Relaxed structures from a DFT study of these cases:
- an O vacancy with added 2 F near the interface of amorphous Al2O3 on amorphous InGaZn4O7
- an O vacancy near the interface of amorphous Al2O3 on amorphous InGaZn4O7

They can include metastable forms and reference structures, such as a clean host or a free molecule. Learned potentials proposed many of the starting structures, and made any amorphous part.

A periodic cell (Al52F2Ga11In11O154Zn44), relaxed in r2SCAN:
274
Lattice="11 0 0 0 11 0 0 0 25.5228" pbc="T T T"
Al 3.622 1.353 0.052
Zn 3.567 4.395 0.051
Zn 0.549 1.323 0.187
O 5.517 3.884 0.178
O 8.561 7.75 0.179
Al 10.679 4.576 0.36
Zn 2.251 6.96 0.374
Zn 10.515 7.899 0.448
Zn 5.086 8.638 0.388
Ga 6.652 0.5 0.519
O 7.007 9.73 0.587
In 7.559 5.815 0.672
O 3.205 8.835 0.798
Zn 8.625 2.301 1.435
O 2.987 5.596 1.446
O 6.006 7.198 1.437
O 3.95 1.869 1.713
O 10.429 1.548 1.83
O 6.878 1.361 2.129
O 7.76 3.976 2.067
O 0.868 7.595 2.096
In 7.746 8.445 2.121
O 10.845 4.464 2.151
In 5.702 3.186 2.269
Zn 4.458 6.513 2.383
Zn 1.347 5.696 2.581
O 8.685 6.592 2.57
Zn 2.359 8.885 2.633
Zn 10.726 10.881 2.78
O 9.543 9.356 2.941
O 1.673 10.666 3.041
Ga 3.048 0.94 3.054
Zn 0.333 2.76 3.165
O 4.869 4.865 3.314
Zn 10.478 7.674 3.529
In 8.95 4.805 3.635
O 3.791 7.897 3.624
O 6.951 9.583 3.645
Zn 6.308 0.608 3.847
O 2.154 2.414 3.814
O 4.402 10.967 3.819
O 5.474 2.497 4.377
O 1.952 5.449 4.441
Zn 5.262 8.949 4.426
In 3.428 3.831 4.649
Ga 8.652 10.014 4.586
O 10.2 3.346 4.708
O 10.287 0.159 4.775
Zn 5.734 5.746 4.819
O 0.92 8.365 4.845
O 9.96 6.286 5.026
Zn 2.598 7.288 5.072
Zn 1.022 10.312 5.206
O 7.671 0.43 5.347
O 7.56 5.005 5.261
O 6.354 7.381 5.535
Zn 4.306 0.516 5.697
In 0.384 4.808 5.743
O 8.928 8.629 5.768
Zn 9.438 1.572 5.882
Ga 8.13 6.859 5.876
In 6.452 3.234 6.148
O 4.643 4.652 6.078
O 2.451 0.232 6.171
O 5.077 9.754 6.194
In 10.75 7.938 6.598
O 1.838 3.575 6.666
O 3.253 7.729 6.823
Zn 6.662 10.775 6.902
O 5.412 1.449 7.04
Zn 1.536 1.649 6.996
O 8.2 2.458 7.108
Zn 5.339 8.138 7.209
O 0.598 6.155 7.409
O 0.772 9.503 7.442
Zn 2.815 9.593 7.408
O 10.721 1.479 7.566
O 8.748 6.878 7.691
Zn 4.661 5.08 7.963
O 6.248 4.026 8.184
Zn 2.367 6.779 8.22
O 6.767 9.596 8.425
Zn 9.712 2.858 8.483
Ga 1.975 3.816 8.533
O 5.562 6.737 8.477
Zn 4.226 1.173 8.56
Zn 0.072 10.848 8.624
Zn 6.962 2.307 8.717
Zn 7.298 5.623 8.745
O 2.553 2.093 8.883
Zn 10.288 5.693 8.904
O 3.833 10.291 8.925
O 3.116 5.111 9.128
In 8.355 8.46 9.137
O 8.803 4.468 9.238
O 0.406 3.997 9.438
O 9.491 10.136 9.602
O 2.351 7.724 9.842
O 5.681 1.4 9.902
O 8.547 2.045 10.02
Zn 5.659 10.2 10.033
O 10.435 7.105 10.204
O 7.491 6.989 10.329
Zn 5.491 7.236 10.335
O 1.149 10.958 10.27
Ga 8.493 0.339 10.683
In 2.825 9.588 10.704
In 2.163 1.682 10.984
Ga 8.422 3.7 10.959
Ga 1.066 7.248 11.037
Zn 3.457 5.098 11.23
O 4.761 8.802 11.203
O 7.093 10.437 11.332
Ga 5.419 2.454 11.374
O 6.642 3.857 11.373
Zn 0.425 4.4 11.418
Zn 10.738 9.937 11.365
O 3.718 3.175 11.467
Zn 8.92 6.81 11.649
O 3.513 0.291 11.801
O 9.579 4.891 11.781
O 4.95 6.122 11.917
O 1.136 8.783 12.049
O 9.683 0.397 12.065
O 0.694 2.626 12.139
O 1.712 5.778 12.051
O 9.212 8.603 12.319
Zn 6.434 5.272 12.771
Zn 4.843 7.855 12.938
Ga 10.193 1.825 13.027
Zn 7.729 9.648 12.978
O 5.663 1.638 13.137
O 8.583 2.789 13.085
Al 4.127 0.567 13.407
Zn 10.66 8.315 13.5
O 8.002 6.183 13.6
Zn 9.314 4.81 13.751
O 3.143 7.568 13.886
Al 2.076 6.13 14.046
Zn 1.534 2.845 14.148
Zn 4.338 3.266 14.081
O 6.428 8.374 14.071
F 10.603 10.105 14.135
O 3.135 1.724 14.173
Ga 7.131 2.388 14.167
O 2.821 4.5 14.232
O 0.443 6.886 14.324
O 4.373 10.032 14.308
O 6.235 4.072 14.352
O 10.869 4.177 14.465
O 0.061 1.546 14.56
O 7.329 10.698 14.63
Al 7.633 7.337 14.94
F 1.782 10.006 14.922
Al 3.114 8.922 14.973
Al 5.899 9.818 15.243
Al 0.27 0.095 15.475
O 9.059 8.005 15.755
O 7.763 1.929 15.861
O 4.418 5.712 16.041
Al 8.108 0.231 16.108
O 4.627 3.247 16.145
Al 5.97 4.833 16.056
O 1.939 6.042 16.065
Al 0.331 6.798 16.084
Al 10.9 3.967 16.177
Al 3.058 4.447 16.167
O 6.859 6.446 16.213
O 1.589 3.312 16.288
O 9.724 10.65 16.312
O 5.37 0.21 16.547
O 3.282 8.44 16.627
O 10.213 5.6 16.738
O 6.327 8.924 16.706
O 1.07 0.533 16.916
O 7.459 4.249 16.986
O 0.424 8.361 16.969
Al 9.765 9.037 16.984
Al 4.897 1.82 17.138
O 9.896 3.044 17.226
Al 3.521 6.505 17.42
Al 1.679 1.996 17.487
Al 8.014 2.642 17.545
Al 8.642 5.411 17.611
Al 6.437 7.477 17.794
Al 1.988 8.729 17.826
O 7.666 10.98 17.825
O 3.341 1.577 17.967
O 3.141 4.734 17.967
Al 6.035 10.245 17.995
O 6.213 2.408 18.234
O 5.039 6.58 18.451
O 7.799 6.625 18.596
O 2.409 7.236 18.62
O 9.478 9.388 18.707
O 1.13 2.915 18.91
O 2.238 10.085 18.873
O 8.878 1.88 19.013
Al 10.252 3.086 19.095
O 5.97 8.832 19.099
Al 8.931 0.116 19.226
O 9.163 4.564 19.16
O 5.091 0.165 19.343
Al 3.335 0.404 19.292
Al 2.528 4.172 19.491
Al 5.748 3.119 19.756
O 3.949 3.098 20.14
O 6.455 4.712 20.092
O 1.147 5.285 20.063
Al 5.192 5.952 20.089
Al 10.015 8.494 20.102
Al 8.173 5.633 20.194
O 0.742 8.418 20.177
O 10.688 0.242 20.288
Al 2.027 6.968 20.334
Al 1.195 10.152 20.45
O 9.366 6.974 20.51
Al 5.041 8.654 20.591
O 7.778 10.834 20.587
O 3.574 5.588 20.651
O 2.451 0.444 20.833
Al 6.119 0.351 20.865
O 10.559 3.026 20.94
O 3.312 8.344 20.995
O 5.922 2.074 21.177
O 5.857 7.169 21.212
Al 0.575 4.372 21.431
Al 10.754 1.43 21.679
O 9.524 9.183 21.677
O 5.305 10.001 21.675
Al 4.27 2.626 21.878
O 2.184 3.768 22.063
O 8.351 5.557 22.065
O 1.826 6.639 22.148
Al 9.03 7.298 22.225
Al 8.419 10.495 22.25
O 0.962 10.065 22.396
O 9.246 1.141 22.547
Al 3.283 5.339 22.519
Al 2.354 0.323 22.62
O 3.97 1.15 22.811
O 4.713 4.086 22.834
Al 2.969 8.073 22.763
O 6.849 0.32 23.033
O 1.066 1.617 22.965
O 10.782 4.814 22.972
O 7.63 7.944 23.027
Al 5.971 7.223 23.101
O 4.205 6.831 23.178
O 10.434 7.493 23.313
O 7.552 3.379 23.416
Al 8.956 4.578 23.359
Al 10.621 9.311 23.401
Al 5.078 10.569 23.405
O 3.266 9.844 23.51
Al 7.907 1.663 23.572
Al 0.819 6.355 23.674
Al 1.641 3.267 23.787
O 8.974 9.954 23.922
Al 6.04 4.22 24.013
O 2.277 5.096 24.105
O 5.751 8.87 24.109
O 6.525 5.884 24.232
O 1.934 7.866 24.241
Al 7.702 8.895 24.569
O 3.019 2.742 24.774
Al 2.124 9.568 25.028
O 5.051 0.412 25.109
O 0.391 3.16 25.12
O 9.072 4.732 25.141
O 0.3 9.541 25.119
O 8.028 1.478 25.297
O 0.343 6.141 25.446
O 2.18 0.321 25.513

A periodic cell (Al52F2Ga11In11O154Zn44), relaxed in r2SCAN:
274
Lattice="11 0 0 0 11 0 0 0 25.5228" pbc="T T T"
Al 3.622 1.353 0.052
Zn 3.567 4.395 0.051
Zn 0.549 1.323 0.187
O 5.517 3.884 0.178
O 8.561 7.749 0.179
Al 10.68 4.576 0.36
Zn 2.251 6.96 0.375
Zn 10.515 7.899 0.449
Zn 5.086 8.637 0.388
Ga 6.652 0.499 0.519
O 7.007 9.73 0.587
In 7.559 5.815 0.672
O 3.205 8.835 0.798
Zn 8.625 2.301 1.435
O 2.987 5.595 1.447
O 6.005 7.198 1.437
O 3.95 1.868 1.713
O 10.429 1.548 1.829
O 6.878 1.361 2.129
O 7.76 3.975 2.067
O 0.868 7.595 2.096
In 7.746 8.445 2.12
O 10.845 4.464 2.151
In 5.702 3.185 2.269
Zn 4.458 6.513 2.383
Zn 1.347 5.696 2.582
O 8.684 6.592 2.57
Zn 2.359 8.885 2.633
Zn 10.726 10.88 2.78
O 9.542 9.355 2.941
O 1.673 10.666 3.04
Ga 3.048 0.939 3.054
Zn 0.332 2.76 3.165
O 4.868 4.865 3.313
Zn 10.478 7.674 3.529
In 8.95 4.805 3.635
O 3.79 7.896 3.624
O 6.951 9.583 3.644
Zn 6.307 0.608 3.847
O 2.154 2.413 3.813
O 4.401 10.967 3.819
O 5.475 2.497 4.376
O 1.952 5.448 4.442
Zn 5.263 8.948 4.425
In 3.428 3.83 4.649
Ga 8.651 10.014 4.586
O 10.2 3.346 4.708
O 10.286 0.158 4.775
Zn 5.734 5.745 4.819
O 0.919 8.365 4.846
O 9.959 6.285 5.026
Zn 2.597 7.287 5.072
Zn 1.021 10.311 5.205
O 7.671 0.429 5.347
O 7.56 5.005 5.261
O 6.353 7.38 5.535
Zn 4.304 0.513 5.698
In 0.384 4.807 5.743
O 8.928 8.629 5.767
Zn 9.438 1.571 5.882
Ga 8.129 6.858 5.875
In 6.451 3.233 6.148
O 4.643 4.651 6.078
O 2.45 0.23 6.172
O 5.078 9.753 6.194
In 10.749 7.937 6.598
O 1.837 3.574 6.666
O 3.252 7.728 6.824
Zn 6.661 10.775 6.902
O 5.411 1.448 7.039
Zn 1.535 1.647 6.997
O 8.199 2.457 7.109
Zn 5.337 8.137 7.209
O 0.597 6.154 7.41
O 0.77 9.501 7.444
Zn 2.812 9.591 7.41
O 10.719 1.478 7.566
O 8.748 6.878 7.691
Zn 4.66 5.08 7.963
O 6.247 4.026 8.184
Zn 2.366 6.778 8.221
O 6.766 9.596 8.425
Zn 9.711 2.857 8.483
Ga 1.975 3.815 8.534
O 5.561 6.736 8.477
Zn 4.225 1.172 8.56
Zn 0.071 10.847 8.626
Zn 6.962 2.306 8.717
Zn 7.298 5.623 8.745
O 2.552 2.092 8.884
Zn 10.287 5.692 8.905
O 3.831 10.29 8.925
O 3.115 5.11 9.128
In 8.354 8.46 9.137
O 8.802 4.468 9.238
O 0.405 3.996 9.439
O 9.49 10.135 9.604
O 2.351 7.723 9.843
O 5.68 1.4 9.902
O 8.547 2.045 10.021
Zn 5.658 10.2 10.034
O 10.434 7.104 10.205
O 7.49 6.989 10.329
Zn 5.49 7.236 10.335
O 1.147 10.957 10.272
Ga 8.492 0.339 10.683
In 2.823 9.588 10.706
In 2.162 1.681 10.985
Ga 8.421 3.7 10.958
Ga 1.065 7.248 11.039
Zn 3.456 5.097 11.23
O 4.76 8.801 11.203
O 7.091 10.438 11.332
Ga 5.418 2.453 11.374
O 6.641 3.856 11.373
Zn 0.424 4.399 11.418
Zn 10.737 9.937 11.368
O 3.717 3.174 11.467
Zn 8.919 6.81 11.649
O 3.512 0.29 11.801
O 9.579 4.89 11.781
O 4.95 6.122 11.917
O 1.135 8.783 12.05
O 9.681 0.396 12.066
O 0.694 2.625 12.14
O 1.712 5.777 12.052
O 9.211 8.602 12.321
Zn 6.434 5.271 12.771
Zn 4.844 7.855 12.938
Ga 10.192 1.825 13.028
Zn 7.728 9.648 12.978
O 5.662 1.638 13.138
O 8.583 2.789 13.086
Al 4.126 0.566 13.407
Zn 10.657 8.314 13.504
O 8.002 6.183 13.6
Zn 9.313 4.808 13.751
O 3.144 7.568 13.887
Al 2.077 6.13 14.046
Zn 1.534 2.845 14.148
Zn 4.338 3.265 14.082
O 6.428 8.374 14.072
F 10.609 10.107 14.133
O 3.134 1.723 14.173
Ga 7.131 2.387 14.167
O 2.821 4.5 14.232
O 0.444 6.887 14.326
O 4.373 10.032 14.308
O 6.236 4.071 14.352
O 10.869 4.178 14.465
O 0.059 1.547 14.562
O 7.328 10.699 14.63
Al 7.634 7.337 14.94
F 1.784 10.007 14.927
Al 3.115 8.921 14.974
Al 5.9 9.818 15.243
Al 0.271 0.096 15.476
O 9.06 8.005 15.753
O 7.763 1.929 15.862
O 4.42 5.711 16.041
Al 8.109 0.231 16.108
O 4.627 3.247 16.145
Al 5.971 4.833 16.056
O 1.941 6.042 16.066
Al 0.333 6.797 16.085
Al 10.9 3.967 16.177
Al 3.059 4.446 16.168
O 6.861 6.446 16.213
O 1.589 3.312 16.289
O 9.724 10.648 16.309
O 5.37 0.209 16.548
O 3.283 8.439 16.628
O 10.214 5.6 16.739
O 6.329 8.924 16.706
O 1.067 0.535 16.918
O 7.46 4.248 16.987
O 0.425 8.36 16.97
Al 9.765 9.037 16.984
Al 4.897 1.82 17.138
O 9.896 3.044 17.227
Al 3.522 6.505 17.42
Al 1.679 1.997 17.488
Al 8.015 2.641 17.545
Al 8.643 5.41 17.611
Al 6.438 7.477 17.794
Al 1.989 8.729 17.826
O 7.667 10.981 17.825
O 3.341 1.577 17.968
O 3.142 4.734 17.968
Al 6.036 10.245 17.995
O 6.213 2.408 18.234
O 5.04 6.581 18.451
O 7.8 6.625 18.596
O 2.41 7.236 18.621
O 9.479 9.388 18.706
O 1.131 2.916 18.911
O 2.239 10.084 18.873
O 8.878 1.88 19.014
Al 10.252 3.086 19.096
O 5.97 8.832 19.099
Al 8.932 0.116 19.226
O 9.164 4.564 19.16
O 5.091 0.165 19.344
Al 3.336 0.404 19.292
Al 2.529 4.172 19.492
Al 5.749 3.118 19.757
O 3.95 3.097 20.141
O 6.455 4.712 20.092
O 1.147 5.286 20.063
Al 5.193 5.952 20.089
Al 10.016 8.494 20.102
Al 8.174 5.633 20.194
O 0.743 8.418 20.177
O 10.689 0.242 20.288
Al 2.027 6.968 20.334
Al 1.195 10.152 20.45
O 9.366 6.974 20.51
Al 5.042 8.653 20.591
O 7.778 10.834 20.587
O 3.574 5.588 20.651
O 2.452 0.443 20.833
Al 6.12 0.351 20.866
O 10.559 3.026 20.94
O 3.312 8.344 20.995
O 5.923 2.074 21.177
O 5.858 7.169 21.212
Al 0.575 4.372 21.431
Al 10.754 1.43 21.679
O 9.525 9.183 21.677
O 5.306 10.001 21.675
Al 4.271 2.626 21.878
O 2.184 3.768 22.063
O 8.351 5.557 22.065
O 1.826 6.639 22.148
Al 9.03 7.298 22.225
Al 8.419 10.495 22.25
O 0.962 10.065 22.396
O 9.246 1.141 22.547
Al 3.284 5.338 22.519
Al 2.354 0.322 22.62
O 3.97 1.15 22.811
O 4.714 4.086 22.834
Al 2.97 8.073 22.763
O 6.849 0.319 23.033
O 1.067 1.617 22.965
O 10.782 4.814 22.972
O 7.63 7.944 23.027
Al 5.971 7.223 23.101
O 4.206 6.83 23.178
O 10.435 7.493 23.313
O 7.552 3.379 23.416
Al 8.956 4.578 23.359
Al 10.621 9.311 23.401
Al 5.078 10.569 23.405
O 3.266 9.844 23.51
Al 7.907 1.663 23.572
Al 0.819 6.355 23.674
Al 1.642 3.267 23.787
O 8.974 9.954 23.922
Al 6.041 4.22 24.013
O 2.277 5.096 24.105
O 5.752 8.869 24.109
O 6.525 5.884 24.232
O 1.935 7.866 24.241
Al 7.703 8.895 24.569
O 3.019 2.742 24.773
Al 2.124 9.567 25.028
O 5.051 0.411 25.108
O 0.392 3.16 25.119
O 9.072 4.732 25.141
O 0.3 9.541 25.119
O 8.028 1.478 25.297
O 0.343 6.141 25.446
O 2.18 0.321 25.512

A periodic cell (Al52F2Ga11In11O154Zn44), relaxed in r2SCAN:
274
Lattice="11 0 0 0 11 0 0 0 25.5228" pbc="T T T"
O 2.179 0.324 0.005
Al 3.622 1.353 0.057
Zn 3.566 4.396 0.052
Zn 0.554 1.328 0.212
O 5.519 3.896 0.177
O 8.56 7.754 0.174
Al 10.683 4.578 0.353
Zn 2.247 6.973 0.392
Zn 10.516 7.908 0.442
Zn 5.089 8.636 0.384
Ga 6.644 0.501 0.518
O 7.001 9.73 0.586
In 7.561 5.814 0.67
O 3.21 8.847 0.801
Zn 8.622 2.3 1.433
O 2.992 5.6 1.45
O 6.011 7.197 1.434
O 3.958 1.871 1.715
O 10.427 1.552 1.843
O 6.876 1.362 2.127
O 7.764 3.979 2.073
O 10.854 4.468 2.145
O 0.875 7.603 2.097
In 7.75 8.45 2.126
In 5.705 3.193 2.282
Zn 4.465 6.517 2.391
Zn 1.353 5.698 2.589
O 8.695 6.597 2.568
Zn 2.367 8.897 2.642
Zn 10.732 10.892 2.813
O 9.544 9.363 2.96
O 1.679 10.676 3.05
Ga 3.054 0.948 3.062
Zn 0.339 2.774 3.171
O 4.877 4.876 3.333
Zn 10.487 7.68 3.537
In 8.951 4.816 3.645
O 3.8 7.904 3.631
O 6.955 9.576 3.664
O 2.166 2.43 3.813
O 4.412 10.976 3.824
Zn 6.321 0.614 3.854
O 5.492 2.506 4.39
O 1.957 5.457 4.451
Zn 5.266 8.951 4.456
Ga 8.655 10.01 4.611
O 10.209 3.359 4.713
In 3.436 3.839 4.672
O 10.292 0.16 4.804
Zn 5.743 5.752 4.844
O 0.929 8.369 4.853
O 9.965 6.295 5.043
Zn 2.61 7.294 5.082
Zn 1.025 10.314 5.248
O 7.57 5.013 5.279
O 7.676 0.433 5.362
O 6.361 7.383 5.582
Zn 4.322 0.54 5.695
In 0.389 4.816 5.756
O 8.934 8.631 5.802
Zn 9.451 1.575 5.916
Ga 8.137 6.857 5.924
O 4.655 4.655 6.103
O 2.468 0.253 6.178
In 6.468 3.237 6.179
O 5.061 9.759 6.219
In 10.764 7.941 6.612
O 1.853 3.583 6.669
O 3.277 7.725 6.832
Zn 6.66 10.786 6.916
O 5.425 1.458 7.039
Zn 1.551 1.654 7.026
O 8.227 2.477 7.14
Zn 5.386 8.15 7.261
O 0.599 6.158 7.432
O 0.797 9.517 7.434
Zn 2.875 9.606 7.388
O 10.737 1.488 7.595
O 8.755 6.878 7.74
Zn 4.691 5.109 7.985
O 6.266 4.036 8.21
Zn 2.377 6.793 8.224
O 6.785 9.577 8.416
Zn 9.735 2.864 8.548
Ga 1.997 3.837 8.532
Zn 4.261 1.2 8.571
O 5.576 6.751 8.552
Zn 0.076 10.842 8.631
Zn 7.03 2.344 8.777
O 2.588 2.122 8.901
Zn 7.308 5.612 8.856
Zn 10.258 5.7 8.922
O 3.878 10.307 8.923
O 3.128 5.133 9.142
In 8.383 8.491 9.19
O 0.422 4.005 9.431
O 8.81 4.456 9.351
O 9.543 10.149 9.69
O 2.34 7.761 9.835
O 5.714 1.412 9.913
Zn 5.693 10.216 10.035
O 8.59 2.027 10.073
O 10.415 7.133 10.216
O 1.194 10.981 10.257
O 7.505 7.034 10.397
Zn 5.508 7.263 10.414
In 2.857 9.613 10.685
Ga 8.572 0.362 10.83
In 2.183 1.71 10.997
Ga 1.06 7.264 11.02
Ga 8.461 3.65 11.114
Zn 3.474 5.124 11.232
O 4.762 8.832 11.253
O 7.16 10.363 11.302
Ga 5.45 2.489 11.37
O 6.643 3.918 11.356
Zn 0.454 4.394 11.395
Zn 10.819 10.029 11.4
O 3.747 3.205 11.509
Zn 8.941 6.838 11.69
O 3.512 0.306 11.804
O 9.641 4.917 11.848
O 1.72 5.802 12.036
O 4.925 6.157 11.998
O 1.121 8.786 12.058
O 9.768 0.397 12.219
O 0.745 2.652 12.178
O 9.234 8.602 12.492
Zn 6.468 5.311 12.78
O 8.512 2.636 12.889
Zn 4.686 7.885 13.02
Zn 7.635 9.557 12.978
O 5.722 1.596 13.07
Ga 10.239 1.925 13.187
Al 4.206 0.548 13.382
Zn 10.752 8.321 13.513
O 8.027 6.179 13.627
Zn 9.641 5.146 13.81
O 2.951 7.648 13.942
Zn 4.328 3.34 14.021
Ga 7.139 2.413 14.09
Al 2.021 6.119 14.059
O 6.368 8.304 14.102
O 3.288 1.728 14.2
Zn 1.618 2.666 14.165
O 2.712 4.457 14.23
O 0.195 6.58 14.221
O 6.192 4.059 14.333
O 4.314 9.977 14.272
O 0.366 1.103 14.369
O 10.526 3.613 14.437
O 7.255 10.634 14.596
F 0.931 9.328 14.734
Al 7.597 7.288 14.965
Al 2.886 9.062 15.041
Al 5.839 9.765 15.249
Al 0.488 0.033 15.702
O 7.84 1.896 15.74
O 9.106 7.806 15.8
F 2.331 10.65 15.776
Al 8.206 0.19 15.943
O 9.779 10.399 15.913
O 4.339 5.691 15.998
O 1.801 6.013 15.998
Al 0.159 6.718 16.048
Al 5.89 4.774 16.062
O 4.572 3.249 16.154
Al 10.765 3.768 16.151
Al 2.962 4.43 16.154
O 6.813 6.376 16.221
O 1.498 3.237 16.279
O 5.329 0.149 16.544
O 10.101 5.416 16.595
O 3.197 8.345 16.621
O 6.422 8.906 16.696
O 7.37 4.149 17.004
Al 9.743 8.97 16.955
Al 4.802 1.77 17.084
O 0.359 8.218 17.05
O 0.551 0.712 17.273
O 9.797 2.935 17.284
Al 3.508 6.505 17.396
Al 7.938 2.509 17.525
Al 1.568 2.026 17.612
Al 8.557 5.329 17.571
O 7.771 0.047 17.692
Al 6.429 7.455 17.788
O 3.241 1.512 17.923
O 3.064 4.735 17.938
Al 1.935 8.622 17.867
Al 6.109 10.257 17.965
O 6.137 2.313 18.188
O 5.026 6.559 18.429
O 7.788 6.597 18.559
O 2.427 7.176 18.658
O 9.476 9.427 18.658
O 2.187 10.053 18.809
O 1.079 3.005 18.978
O 8.755 1.917 19.122
Al 10.166 3.085 19.136
O 9.17 4.595 19.142
O 5.991 8.826 19.068
Al 8.966 0.157 19.23
Al 3.326 0.331 19.241
O 5.086 0.127 19.314
Al 2.505 4.221 19.507
Al 5.733 3.094 19.702
O 3.936 3.107 20.101
O 6.444 4.689 20.051
O 1.12 5.327 20.101
Al 5.183 5.93 20.073
O 0.722 8.42 20.141
Al 9.991 8.512 20.065
Al 8.165 5.641 20.17
O 10.667 0.263 20.277
Al 2.013 6.971 20.36
Al 1.168 10.156 20.418
O 9.319 7.008 20.479
O 7.763 10.804 20.547
O 3.565 5.577 20.646
Al 5.048 8.645 20.565
Al 6.11 0.342 20.845
O 2.451 0.411 20.785
O 10.505 3.035 20.976
O 3.314 8.345 20.985
O 5.91 2.066 21.133
O 5.858 7.154 21.184
Al 0.554 4.367 21.435
Al 10.738 1.434 21.688
O 9.526 9.195 21.654
O 5.308 9.986 21.66
Al 4.271 2.628 21.84
O 8.363 5.556 22.041
O 2.174 3.772 22.052
O 1.837 6.659 22.163
Al 9.03 7.303 22.205
Al 8.402 10.487 22.229
O 0.953 10.069 22.363
O 9.232 1.126 22.539
Al 3.283 5.336 22.52
Al 2.354 0.316 22.58
O 3.965 1.148 22.766
O 4.713 4.08 22.818
Al 2.979 8.076 22.764
O 1.073 1.614 22.941
O 6.838 0.324 23.004
O 10.782 4.826 22.98
O 7.629 7.946 23.009
Al 5.976 7.219 23.085
O 4.214 6.829 23.165
O 10.438 7.501 23.291
O 7.549 3.378 23.406
Al 8.952 4.582 23.35
Al 10.616 9.319 23.382
Al 5.074 10.572 23.387
O 3.259 9.852 23.498
Al 7.898 1.659 23.564
Al 0.821 6.362 23.676
Al 1.649 3.262 23.781
O 8.962 9.95 23.904
Al 6.037 4.218 24.006
O 2.28 5.092 24.102
O 5.751 8.87 24.1
O 6.535 5.881 24.214
O 1.947 7.87 24.25
Al 7.698 8.892 24.561
O 3.029 2.738 24.764
Al 2.124 9.574 25.028
O 5.05 0.42 25.089
O 0.397 3.157 25.114
O 9.072 4.729 25.136
O 0.298 9.547 25.097
O 8.02 1.476 25.29
O 0.342 6.148 25.443
